Relaxed surfaces of Ti6O7 (P3121)

Miller indices refer to the conventional cell with roughly a = 5.8 Å, c = 14.5 Å. A slab's termination, or an adsorbate's site, needn't be the most stable one. Unless it was free, the lattice is the bulk crystal's, which may come from another functional.

A (11-23) slab (105 O and 90 Ti atoms), relaxed in r2SCAN with the first 78 atoms held:
195
Lattice="9.9656 0 0 4.9828 16.8378 0 0 0 27.6632" pbc="T T F"
Ti 4.123 0.45 11.692
Ti 3.312 3.236 11.65
Ti 6.578 8.797 11.722
Ti 5.018 14.328 11.687
Ti 9.138 0.516 11.754
Ti 7.438 6.005 11.789
Ti 11.559 8.78 11.765
Ti 10.828 11.71 11.806
Ti 10.043 14.401 11.751
O 2.505 1.46 12.29
O 7.461 1.473 12.298
O 1.619 4.239 12.346
O 6.529 4.275 12.291
O 9.966 9.896 12.277
O 8.346 15.468 12.348
O 13.402 15.5 12.291
O 10.749 7.032 12.388
O 4.2 12.632 12.381
O 4.983 9.786 12.461
Ti 0.827 2.394 12.875
Ti 5.842 2.479 12.903
Ti 4.12 7.975 12.927
Ti 6.653 16.557 12.901
Ti 9.889 5.272 13.002
Ti 4.948 5.362 13.037
Ti 3.387 10.906 12.981
Ti 8.372 10.876 13.016
Ti 7.511 13.646 13
O 4.983 0.739 13.513
O 4.131 3.524 13.553
O 9.206 3.483 13.618
O 3.252 6.289 13.617
O 8.244 6.294 13.596
O 7.454 9.1 13.615
O 12.477 9.096 13.613
O 6.704 11.919 13.603
O 11.696 11.902 13.617
O 5.834 14.745 13.551
O 10.725 14.708 13.618
Ti 8.295 1.761 14.121
Ti 6.576 7.306 14.235
Ti 11.561 7.322 14.192
Ti 5.06 12.927 14.221
Ti 10.001 12.853 14.158
Ti 14.089 15.814 14.162
Ti 9.138 15.879 14.224
Ti 2.455 4.53 14.259
Ti 5.845 10.235 14.276
O 4.983 8.421 14.747
O 1.547 2.8 14.761
O 6.602 2.765 14.816
O 8.419 14.026 14.761
O 13.329 13.994 14.819
O 7.461 16.836 14.768
O 12.471 16.824 14.761
O 5.766 5.557 14.858
O 9.966 8.311 14.931
O 9.182 11.157 14.851
Ti 5.81 0.919 15.345
Ti 0.859 1.005 15.373
Ti 9.103 6.5 15.397
Ti 11.636 15.082 15.372
Ti 4.906 3.797 15.472
Ti 9.93 3.888 15.507
Ti 3.389 9.401 15.486
Ti 8.37 9.432 15.451
Ti 12.493 12.172 15.47
O 9.114 2.049 16.023
O 10.817 13.271 16.021
O 4.983 16.102 15.984
O 4.223 2.008 16.088
O 3.261 4.819 16.066
O 8.235 4.815 16.088
O 2.471 7.625 16.085
O 7.495 7.621 16.083
O 6.714 10.427 16.088
O 11.687 10.444 16.073
O 5.742 13.233 16.088
O 1.302 4.077 6.9
O 4.74 12.786 7.441
O 3.051 1.498 7.484
O 11.243 7.325 7.58
Ti 10.682 5.399 8.008
Ti 1.494 2.686 8.071
Ti 9.586 8.121 8.106
Ti 4.205 11.083 8.062
Ti 13.121 13.744 8.176
Ti 4.796 8.426 8.318
Ti 8.134 13.962 8.33
Ti 7.431 16.75 8.294
O 0.615 0.857 8.424
O 3.173 9.362 8.519
O 11.693 14.915 8.537
O 6.519 14.976 8.478
O 8.995 6.363 8.597
O 4.053 6.718 8.637
O 8.222 9.34 8.569
O 12.434 12.013 8.634
O 7.442 12.129 8.589
O 5.708 0.811 8.717
O 5.031 3.565 8.721
Ti 4.179 2.032 8.97
Ti 10.164 15.852 9.072
Ti 2.343 7.571 9.222
Ti 6.73 10.387 9.174
Ti 5.743 13.242 9.224
Ti 9.161 1.933 9.412
Ti 8.223 4.708 9.407
Ti 11.603 10.341 9.378
Ti 5.004 15.952 9.37
O 7.475 2.923 9.734
O 3.417 0.155 9.824
O 2.512 2.95 9.761
O 11.45 5.822 9.77
O 4.999 11.399 9.779
O 8.297 0.115 9.869
O 6.559 5.755 9.944
O 5.792 8.582 9.882
O 9.206 14.171 9.857
O 9.954 11.308 9.963
Ti 10.852 3.982 10.345
Ti 5.787 3.939 10.367
Ti 9.183 9.461 10.394
Ti 6.647 1.203 10.452
Ti 4.877 6.736 10.483
Ti 8.324 12.412 10.501
Ti 13.332 12.407 10.536
Ti 12.544 15.101 10.499
Ti 9.846 6.842 10.6
O 10.78 16.222 11.002
O 9.986 2.238 11.084
O 4.197 4.97 11.142
O 9.104 4.973 11.112
O 3.251 7.795 11.084
O 8.213 7.796 11.138
O 7.526 10.582 11.11
O 12.454 10.591 11.135
O 6.685 13.407 11.093
O 11.665 13.408 11.138
O 5.759 16.192 11.133
Ti 3.324 0.294 16.575
Ti 6.596 5.849 16.641
Ti 5.041 11.373 16.649
Ti 9.137 14.36 16.634
Ti 7.406 3.071 16.724
Ti 11.597 5.84 16.711
Ti 10.081 11.454 16.67
Ti 14.153 14.416 16.706
Ti 10.783 8.795 16.773
O 6.531 1.273 17.226
O 9.961 6.95 17.234
O 13.391 12.558 17.247
O 7.503 15.347 17.198
O 12.426 15.364 17.237
O 1.619 1.295 17.276
O 10.748 4.059 17.32
O 4.15 9.623 17.307
O 8.378 12.499 17.311
O 4.944 6.833 17.399
Ti 6.667 13.63 17.845
Ti 4.112 5.031 17.931
Ti 10.655 16.247 17.863
Ti 5.829 16.279 17.851
Ti 9.748 2.307 17.996
Ti 3.197 7.841 18.015
Ti 7.462 10.702 18.008
Ti 5.071 2.342 18.075
Ti 8.427 7.865 18.144
O 4.172 0.583 18.465
O 7.404 6.196 18.516
O 10.696 11.769 18.544
O 9.994 14.575 18.525
O 9.237 0.572 18.581
O 3.339 3.236 18.636
O 8.336 3.373 18.559
O 2.457 6.119 18.638
O 11.727 8.987 18.573
O 5.801 11.799 18.576
O 6.714 8.909 18.668
Ti 1.797 4.254 18.872
Ti 5.06 9.843 18.915
Ti 4.23 12.899 18.945
Ti 13.312 15.821 18.856
Ti 2.441 1.382 19.018
Ti 9.157 12.946 19.046
Ti 5.711 7.155 19.117
Ti 6.781 4.316 19.165
Ti 10.223 9.995 19.213
O 5.878 2.815 19.644
O 9.261 8.414 19.609
O 8.541 11.05 19.551
O 5.164 5.498 19.695
O 7.541 13.773 19.739
O 6.661 16.651 19.737
Ti 6.124 14.893 20.13

A (11-22) slab (84 O and 72 Ti atoms), relaxed in r2SCAN with the first 67 atoms held:
156
Lattice="9.9656 0 0 0 15.5606 0 0 0 25.9547" pbc="T T F"
Ti 9.106 0.388 10.943
O 1.547 4.259 10.928
Ti 4.155 0.462 10.994
O 6.602 4.233 10.988
Ti 9.103 8.013 10.968
O 1.722 12.014 11.01
O 6.714 12 11.026
O 2.478 1.494 11.379
O 7.488 1.48 11.374
Ti 5.018 13.025 11.409
Ti 4.906 5.356 11.471
Ti 9.93 5.451 11.491
O 2.471 9.233 11.469
O 7.495 9.229 11.467
Ti 0.077 13.107 11.46
Ti 5.81 2.494 11.803
Ti 0.859 2.583 11.817
O 3.436 14.278 11.819
O 3.261 6.459 11.895
O 8.235 6.458 11.917
Ti 0.863 10.459 11.942
O 8.346 14.256 11.88
O 9.114 3.718 12.293
Ti 6.578 7.569 12.321
Ti 6.653 15.418 12.254
O 4.223 3.687 12.364
Ti 1.593 7.56 12.366
O 4.2 11.46 12.363
O 0 0.962 12.696
O 0 8.743 12.695
Ti 7.438 4.824 12.83
Ti 7.511 12.56 12.813
O 4.983 8.663 12.894
Ti 3.312 2.068 13.133
Ti 3.387 9.852 13.229
O 5.834 13.733 13.182
O 0.783 5.932 13.259
Ti 8.372 9.828 13.269
O 0.759 13.707 13.255
O 6.529 3.195 13.6
Ti 4.12 6.949 13.641
Ti 4.123 14.885 13.616
O 1.619 3.169 13.661
O 1.731 10.936 13.699
O 6.704 10.951 13.683
Ti 9.138 14.959 13.667
O 2.505 0.416 14.047
O 7.461 0.43 14.052
Ti 9.889 4.292 14.144
O 2.512 8.165 14.14
O 7.454 8.169 14.142
Ti 0.035 11.961 14.082
Ti 5.06 12.044 14.133
Ti 4.948 4.387 14.164
Ti 0.827 1.431 14.476
Ti 5.842 1.519 14.49
O 8.419 13.214 14.491
O 3.252 5.395 14.59
O 8.244 5.396 14.568
Ti 5.845 9.395 14.614
O 3.363 13.192 14.553
Ti 1.67 14.355 14.926
O 9.206 2.624 15.036
O 4.131 2.654 14.966
Ti 1.596 6.506 14.994
Ti 6.576 6.496 15.039
O 9.182 10.397 15.035
O 9.948 3.091 7.399
O 4.719 10.793 7.51
O 5.519 0.265 7.659
O 5.331 5.055 7.769
Ti 7.224 14.969 7.829
O 0.665 0.355 7.966
Ti 3.114 11.845 8.039
Ti 9.11 1.634 8.089
Ti 3.423 4.185 8.088
O 6.506 13.146 8.109
Ti 8.115 12.115 8.17
O 1.703 13.114 8.187
O 1.631 5.325 8.311
Ti 4.229 9.199 8.423
Ti 4.251 1.488 8.455
Ti 0.171 14.17 8.528
O 2.534 2.532 8.607
O 7.459 2.623 8.66
O 7.466 10.328 8.708
O 2.48 10.195 8.775
Ti 9.841 6.334 8.895
Ti 4.948 6.578 8.909
Ti 4.97 14.235 8.872
Ti 0.796 3.584 8.988
Ti 5.91 3.678 9.023
O 3.263 7.545 9.101
O 8.334 7.533 9.12
O 8.383 15.429 9.143
Ti 5.763 11.542 9.185
O 3.284 15.337 9.194
Ti 1.625 0.962 9.6
Ti 6.832 8.653 9.573
O 9.198 12.599 9.614
O 9.169 4.728 9.684
O 3.999 4.763 9.775
Ti 1.638 8.653 9.773
O 5.051 2.064 10.045
O 5.028 9.798 10
Ti 2.578 13.6 10.094
Ti 2.331 5.937 10.159
O 9.964 9.741 10.193
O 0.798 14.778 10.405
Ti 8.314 3.102 10.458
O 5.836 7.013 10.538
Ti 8.343 10.928 10.54
Ti 3.363 10.934 10.595
O 5.755 14.773 10.566
O 4.956 7.684 15.385
O 4.938 15.422 15.419
Ti 2.45 3.8 15.502
Ti 2.53 11.423 15.49
O 9.92 7.627 15.568
Ti 8.442 0.955 15.799
O 5.765 4.829 15.922
O 0.901 12.648 15.873
O 5.766 12.599 15.912
Ti 8.163 8.727 16.007
O 6.753 2.066 16.196
Ti 3.417 8.734 16.152
Ti 9.174 13.778 16.188
O 1.626 2.144 16.274
Ti 9.092 5.927 16.367
O 6.675 9.894 16.394
O 1.65 9.893 16.542
Ti 3.998 13.837 16.454
Ti 9.902 10.977 16.653
O 2.387 7.135 16.76
O 2.461 14.883 16.836
O 7.559 14.894 16.816
Ti 4.934 3.223 16.929
O 7.443 7.121 16.879
Ti 0.96 0.51 17.026
Ti 0.064 3.269 16.967
Ti 5.075 10.836 16.967
O 3.516 12.065 17.042
Ti 5.85 0.297 17.053
Ti 0.698 8.244 17.208
Ti 6.882 13.122 17.247
O 3.404 4.285 17.289
O 8.331 4.259 17.338
Ti 6.777 5.303 17.421
O 8.598 12.236 17.411
O 9.199 1.565 17.636
Ti 1.847 5.375 17.696
O 4.204 9.347 17.654
Ti 7.327 2.597 17.945
O 0.191 6.636 18.002
O 5.497 1.815 18.239
O 0.898 3.995 18.413

A (20-21) slab (105 O and 90 Ti atoms), relaxed in r2SCAN with the first 99 atoms held:
195
Lattice="5.7537 0 0 2.8768 29.3417 0 0 0 28.8785" pbc="T T F"
O 0.959 6.005 11.646
O 3.77 6.015 11.574
O 2.438 10.898 11.616
O 2.433 1.107 11.666
O 5.31 1.104 11.707
O 5.239 10.885 11.708
O 3.754 15.776 11.686
O 6.845 15.776 11.686
O 5.239 20.668 11.665
O 6.712 25.548 11.727
O 2.438 20.654 11.757
O 3.77 25.537 11.799
Ti 3.853 19.235 12.247
Ti 6.746 19.336 12.222
Ti 2.452 4.65 12.26
Ti 3.752 9.541 12.307
Ti 2.419 14.333 12.313
Ti 8.112 24.118 12.284
Ti 5.215 24.21 12.268
Ti 3.886 29.092 12.364
Ti 6.717 29.084 12.361
O 0.999 3.351 12.845
O 3.855 3.356 12.855
O 2.335 8.234 12.929
O 5.212 8.224 12.899
O 5.317 18.011 12.866
O 6.632 22.9 12.914
O 3.876 13.108 12.983
O 6.732 13.102 12.973
O 5.317 27.79 12.962
Ti 5.296 2.126 13.515
Ti 0.875 6.918 13.521
Ti 3.886 16.708 13.464
Ti 6.717 16.716 13.467
Ti 2.358 21.682 13.544
Ti 5.329 11.808 13.568
Ti 5.215 21.59 13.56
Ti 6.746 26.464 13.606
Ti 3.853 26.566 13.581
O 3.77 20.263 14.029
O 0.877 0.682 14.142
O 3.968 0.682 14.142
O 2.362 5.574 14.12
O 2.433 15.354 14.121
O 6.712 20.253 14.101
O 8.192 25.146 14.072
O 5.315 5.56 14.212
O 3.835 10.454 14.182
O 5.31 15.352 14.162
O 5.239 25.132 14.163
O 6.647 10.443 14.254
Ti 0.976 4.141 14.702
Ti 3.869 4.242 14.677
Ti 5.235 9.024 14.74
Ti 2.339 9.116 14.723
Ti 2.452 18.898 14.716
Ti 3.84 13.991 14.816
Ti 6.763 13.998 14.819
Ti 3.752 23.788 14.762
Ti 8.173 28.581 14.768
O 2.44 2.917 15.322
O 3.855 17.604 15.311
O 6.753 17.599 15.3
O 3.755 7.806 15.369
O 2.44 12.696 15.417
O 2.335 22.482 15.384
O 5.212 22.472 15.355
O 6.732 27.35 15.428
O 3.876 27.355 15.438
Ti 1.009 1.614 15.919
Ti 3.84 1.622 15.923
Ti 2.339 6.496 16.016
Ti 5.235 6.588 15.999
Ti 6.729 11.472 16.037
Ti 5.296 16.373 15.97
Ti 6.629 21.166 15.976
Ti 5.329 26.056 16.023
Ti 3.869 11.37 16.062
O 0.893 5.169 16.484
O 5.315 10.052 16.527
O 2.433 0.258 16.617
O 5.31 0.26 16.576
O 3.835 5.159 16.556
O 2.362 10.038 16.618
O 3.968 14.93 16.597
O 6.63 14.93 16.597
O 2.362 19.822 16.576
O 3.835 24.701 16.637
O 5.315 19.808 16.667
O 6.647 24.691 16.71
Ti 3.869 18.49 17.132
Ti 5.329 3.804 17.171
Ti 0.875 8.694 17.217
Ti 5.296 13.487 17.223
Ti 6.729 18.388 17.157
Ti 5.235 23.272 17.195
Ti 2.339 23.364 17.178
Ti 3.84 28.238 17.271
Ti 6.763 28.246 17.275
Ti 5.275 5.161 7.644
O 1 4.128 7.905
O 3.802 4.111 7.888
Ti 2.419 2.891 8.552
O 5.231 6.374 9.162
O 3.67 1.529 9.291
O 1.202 1.602 9.32
O 3.82 10.969 9.285
O 2.478 15.827 9.278
O 2.371 6.277 9.382
O 6.695 11.166 9.405
Ti 0.927 5.019 9.771
Ti 3.791 4.989 9.768
Ti 2.362 9.984 9.908
Ti 2.536 0.071 9.983
Ti 5.277 9.999 9.984
Ti 6.827 14.801 10.071
Ti 3.94 14.907 10.063
Ti 5.246 19.502 10.063
Ti 6.619 24.367 10.14
O 0.901 8.609 10.276
O 5.321 13.5 10.333
O 5.29 3.746 10.433
O 3.829 18.407 10.353
O 6.753 18.482 10.355
O 2.324 23.292 10.387
O 5.131 23.325 10.409
O 6.805 28.208 10.473
O 3.935 28.26 10.471
Ti 2.392 17.26 10.925
Ti 0.936 2.43 11.014
Ti 3.922 2.457 11.015
Ti 5.233 7.296 11.012
Ti 2.355 7.419 11.006
Ti 3.712 22.118 11.018
Ti 6.706 12.231 11.123
Ti 3.859 12.342 11.099
Ti 8.289 27.13 11.074
O 0.976 2.508 17.784
O 3.883 2.49 17.786
O 2.342 7.36 17.814
O 3.784 22.055 17.808
O 5.246 7.42 17.892
O 3.848 12.219 17.858
O 6.761 12.241 17.867
O 2.443 17.159 17.903
O 8.184 26.944 17.873
Ti 3.871 15.823 18.268
Ti 6.783 15.78 18.269
Ti 3.854 6.108 18.397
Ti 2.388 20.766 18.444
Ti 2.415 1.298 18.484
Ti 5.274 20.793 18.48
Ti 3.851 25.593 18.503
Ti 6.696 25.717 18.489
Ti 2.441 10.931 18.589
O 6.708 19.504 18.826
O 5.323 4.769 19.009
O 3.835 19.404 19.037
O 5.318 24.261 19.013
O 2.517 4.706 19.139
O 8.088 24.245 19.122
O 3.915 29.13 19.073
O 6.646 29.128 19.081
O 0.955 9.626 19.153
O 2.445 14.579 19.235
O 5.311 14.728 19.162
O 3.727 9.553 19.341
Ti 3.88 13.176 19.491
Ti 6.725 13.195 19.491
Ti 3.927 3.289 19.603
Ti 1.002 3.372 19.634
Ti 2.351 8.1 19.574
Ti 5.241 8.319 19.837
Ti 6.603 22.83 19.755
Ti 5.247 27.671 19.809
O 2.288 21.629 20.329
O 5.308 2.112 20.432
O 5.236 21.629 20.376
O 3.85 26.44 20.375
O 6.678 26.526 20.396
O 0.985 7.055 20.543
O 5.292 12.176 20.58
Ti 3.752 20.575 20.586
Ti 0.947 0.731 20.672
Ti 3.847 0.72 20.682
Ti 8.094 25.436 20.689
Ti 5.357 5.626 20.768
Ti 2.454 5.65 20.825
Ti 3.826 10.759 20.937
Ti 6.73 10.766 20.89
O 1.039 4.443 21.313
O 5.3 9.503 21.383
O 3.907 4.681 21.468
O 5.266 29.139 21.481
O 2.385 10.574 22.046

A (10-10) slab (63 O and 54 Ti atoms), relaxed in r2SCAN:
117
Lattice="5.7537 0 0 0 14.4578 0 0 0 29.6755" pbc="T T F"
O 2.782 9.513 7.384
Ti 2.426 12.808 7.377
O 2.783 2.053 7.495
Ti 3.573 8.11 8.165
O 1.059 11.859 8.192
O 3.939 11.974 8.235
Ti 1.599 0.708 8.259
O 0.978 4.711 8.318
O 3.663 4.799 8.32
Ti 4.248 1.311 8.499
Ti 2.374 3.58 8.666
O 5.532 14.388 8.943
O 5.078 7.17 9.024
Ti 2.559 10.547 8.968
O 2.263 7.114 9.088
Ti 5.353 10.89 9.129
Ti 0.755 5.926 9.629
Ti 3.885 13.383 9.745
O 1.181 2.349 9.785
O 0.883 9.587 9.767
O 3.842 2.418 9.942
Ti 3.724 5.808 9.858
Ti 1.093 13.199 9.929
O 2.526 11.992 10.522
Ti 5.039 8.5 10.599
Ti 2.464 1.048 10.729
O 5.256 4.778 10.664
Ti 2.256 8.505 10.68
O 5.261 12.025 10.693
Ti 0.952 3.57 11.382
O 0.825 7.242 11.448
O 3.64 7.229 11.374
Ti 3.845 3.644 11.496
Ti 3.711 10.787 11.567
O 0.996 14.407 11.573
O 3.907 14.428 11.553
O 2.385 2.412 12.323
Ti 2.325 5.988 12.312
O 5.148 9.617 12.313
Ti 5.303 13.265 12.347
O 5.289 2.408 12.369
O 2.247 9.64 12.353
O 0.937 4.801 13.087
O 3.785 4.837 13.136
Ti 3.826 1.185 13.244
Ti 0.784 8.439 13.156
O 3.795 12.076 13.212
Ti 0.974 1.177 13.266
O 0.841 12.042 13.287
Ti 5.261 3.73 13.974
O 2.282 7.242 13.981
Ti 5.178 10.725 14.005
Ti 2.295 10.832 13.973
O 2.404 14.456 14.049
O 5.247 7.228 14.083
O 0.848 2.41 14.838
O 3.928 2.41 14.838
Ti 0.904 5.906 14.813
Ti 3.788 6.023 14.751
O 3.693 9.639 14.838
Ti 3.788 13.254 14.924
Ti 0.904 13.371 14.863
O 2.404 4.821 15.627
O 5.247 12.049 15.592
Ti 5.261 1.089 15.701
Ti 2.295 8.445 15.702
Ti 5.178 8.552 15.671
O 2.282 12.035 15.694
Ti 0.974 3.642 16.409
Ti 3.826 3.634 16.431
O 0.841 7.235 16.388
O 3.795 7.201 16.464
Ti 0.784 10.838 16.519
O 3.785 14.44 16.54
O 0.937 0.018 16.589
O 5.289 2.411 17.307
Ti 5.303 6.012 17.329
O 2.247 9.637 17.323
O 2.385 2.408 17.352
O 5.148 9.66 17.363
Ti 2.325 13.289 17.363
O 3.907 4.849 18.123
O 0.996 4.87 18.102
Ti 3.711 8.49 18.109
Ti 3.845 1.175 18.179
O 0.825 12.035 18.227
Ti 0.952 1.249 18.294
O 3.64 12.048 18.301
Ti 2.464 3.771 18.947
O 5.256 0.041 19.011
O 5.261 7.252 18.982
Ti 2.256 10.772 18.996
Ti 5.039 10.777 19.076
O 2.526 7.285 19.154
O 3.842 2.402 19.734
Ti 1.093 6.078 19.746
Ti 3.724 13.469 19.817
O 1.181 2.471 19.89
Ti 3.885 5.894 19.931
O 0.883 9.69 19.909
Ti 0.755 13.351 20.047
Ti 5.353 8.387 20.547
O 2.263 12.163 20.587
O 5.532 4.889 20.733
Ti 2.559 8.73 20.708
O 5.078 12.107 20.652
Ti 2.374 1.239 21.009
Ti 4.248 3.508 21.176
O 3.663 0.02 21.355
O 0.978 0.108 21.357
Ti 1.599 4.112 21.417
O 3.939 7.303 21.441
O 1.059 7.418 21.484
Ti 3.573 11.167 21.511
O 2.783 2.766 22.18
Ti 2.426 6.469 22.298
O 2.782 9.764 22.292

A (01-11) slab (63 O and 54 Ti atoms), relaxed in r2SCAN with the first 68 atoms held:
117
Lattice="5.7537 0 0 -2.8768 15.2923 0 0 0 31.2415" pbc="T T F"
Ti 0.963 5.583 12.018
Ti 3.886 5.575 12.019
Ti 3.853 0.601 12.085
Ti 2.452 8.097 12.061
Ti 0.875 10.691 12.074
Ti -0.518 13.124 12.127
Ti 2.339 13.196 12.068
Ti 0.992 0.524 12.155
Ti 2.419 2.939 12.154
O 2.433 4.705 13.247
O 0.999 7.239 13.199
O 3.855 7.249 13.206
O 2.362 9.802 13.246
O -0.438 14.885 13.198
O 0.978 2.178 13.325
O 3.876 2.188 13.331
O -0.443 4.722 13.284
O -0.438 9.834 13.333
O -1.999 12.36 13.265
O 2.362 14.917 13.285
Ti -0.457 6.488 14.376
Ti 0.976 8.826 14.446
Ti 3.869 8.903 14.375
Ti -0.518 11.595 14.404
Ti 5.329 1.33 14.47
Ti 3.84 3.844 14.512
Ti 1.009 3.852 14.512
Ti 2.339 11.523 14.463
Ti 0.875 14.028 14.457
O 0.893 10.585 15.513
O 0.877 5.525 15.621
O 3.968 5.525 15.621
O 2.44 8.052 15.578
O -1.918 10.611 15.581
O -0.542 13.183 15.631
O 2.335 13.16 15.61
O 3.835 0.439 15.661
O 0.893 0.465 15.729
O 2.44 2.999 15.663
Ti 1.009 7.198 16.73
Ti 3.84 7.206 16.729
Ti 0.976 2.225 16.796
Ti -0.425 9.72 16.772
Ti -2.001 12.315 16.784
Ti 2.358 14.748 16.838
Ti -0.538 14.82 16.779
Ti 3.869 2.148 16.866
Ti -0.457 4.562 16.865
O 5.315 1.216 17.909
O 0.978 8.873 17.916
O 3.876 8.863 17.91
O 2.362 1.249 17.995
O 0.999 3.811 18.042
O 3.855 3.801 18.036
O -0.443 6.328 17.958
O 2.433 6.346 17.995
O -0.515 11.426 17.957
O 2.438 11.458 18.043
O 0.878 13.983 17.976
Ti 2.419 8.112 19.087
Ti 0.992 10.526 19.086
Ti 2.358 13.219 19.115
Ti 0.875 0.36 19.168
Ti 2.452 2.954 19.181
Ti 0.963 5.468 19.223
Ti 3.886 5.476 19.223
Ti -1.901 10.449 19.157
Ti -0.538 13.146 19.174
Ti -0.455 6.437 7.703
O 3.842 5.611 8.434
O 1.005 5.637 8.455
O -0.492 8.218 8.463
O 2.386 8.264 8.662
O 2.528 2.788 8.779
Ti 2.418 4.852 9.527
Ti 2.468 9.895 9.579
Ti 3.842 7.237 9.675
Ti 0.954 7.283 9.696
Ti -0.603 9.695 9.775
Ti 3.992 2.39 9.926
Ti 1.105 2.269 9.957
Ti -1.919 12.316 10.018
O 1.082 3.924 10.848
O -0.466 11.486 10.837
O 2.315 11.534 10.821
O 5.349 1.296 10.867
O 3.808 3.959 10.884
O -0.461 6.424 10.872
O 3.765 8.927 10.869
O 0.979 8.979 10.902
O -1.933 14.075 10.95
O 0.917 14.098 11.149
O -1.96 12.25 20.09
O 0.946 12.268 20.302
O 2.355 14.893 20.342
O 0.982 2.042 20.408
O -0.484 4.624 20.367
O 1.064 7.138 20.378
O 3.798 7.099 20.355
O -0.417 9.76 20.373
O -0.565 14.838 20.374
O 3.711 2.089 20.5
Ti 0.927 14.063 21.173
Ti 3.974 8.666 21.313
Ti 1.082 8.789 21.281
Ti 5.216 1.324 21.641
Ti 0.897 3.795 21.553
Ti 3.778 3.835 21.559
Ti 2.383 6.223 21.704
Ti 2.274 1.161 21.787
O 2.504 8.285 22.458
O 0.819 0.473 22.606
O 2.353 2.867 22.587
O 5.185 2.923 22.817
O 0.955 5.454 22.776
O 3.789 5.49 22.802
Ti -0.512 4.691 23.546
